Relaxed crystal structures

Sr3Hg3Sb4 (I-43d), relaxed in r2SCANh:
{"group": "I-43d", "cell": {"a": 10.581}, "sites": [["Sr", "12a", 0.375, 0, 0.25], ["Hg", "12b", 0.875, 0, 0.25], ["Sb", "16c", 0.0802, 0.0802, 0.0802]]}

Sr3Cd3Sb4 (I-43d), relaxed in r2SCANh:
{"group": "I-43d", "cell": {"a": 10.611}, "sites": [["Sr", "12a", 0.375, 0, 0.25], ["Cd", "12b", 0.875, 0, 0.25], ["Sb", "16c", 0.0756, 0.0756, 0.0756]]}

Sr3Hg3Sb4 (P21/m), relaxed in r2SCAN:
{"group": "P2_1/m", "cell": {"a": 8.3, "b": 4.763, "c": 16.366, "beta": 89.76}, "sites": [["Sr", "2e", 0.2258, 0.25, 0.0048], ["Sr", "2e", 0.2306, 0.25, 0.2603], ["Sr", "2e", 0.2388, 0.25, 0.7369], ["Sb", "2e", 0.9221, 0.25, 0.8669], ["Sb", "2e", 0.605, 0.25, 0.1276], ["Hg", "2e", 0.5832, 0.25, 0.8676], ["Sb", "2e", 0.5847, 0.25, 0.6215], ["Sb", "2e", 0.9104, 0.25, 0.3882], ["Hg", "2e", 0.9146, 0.25, 0.5752], ["Hg", "2e", 0.5749, 0.25, 0.4238]]}

Sr3Hg3Sb4 (P2/m), relaxed in r2SCAN:
{"group": "P2/m", "cell": {"a": 16.578, "b": 4.786, "c": 8.522, "beta": 89.65}, "sites": [["Sr", "2n", 0.2681, 0.5, -0.0183], ["Sr", "2n", 0.2552, 0.5, 0.5155], ["Sr", "1d", 0.5, 0, 0], ["Sr", "1g", 0.5, 0, 0.5], ["Sb", "2m", 0.1567, 0, 0.2994], ["Sb", "2n", 0.4237, 0.5, 0.2505], ["Sb", "2m", 0.6622, 0, 0.2523], ["Sb", "2n", 0.9194, 0.5, 0.1873], ["Hg", "2n", 0.0916, 0.5, 0.1561], ["Hg", "2m", 0.3242, 0, 0.2503], ["Hg", "2m", 0.8413, 0, 0.2624]]}
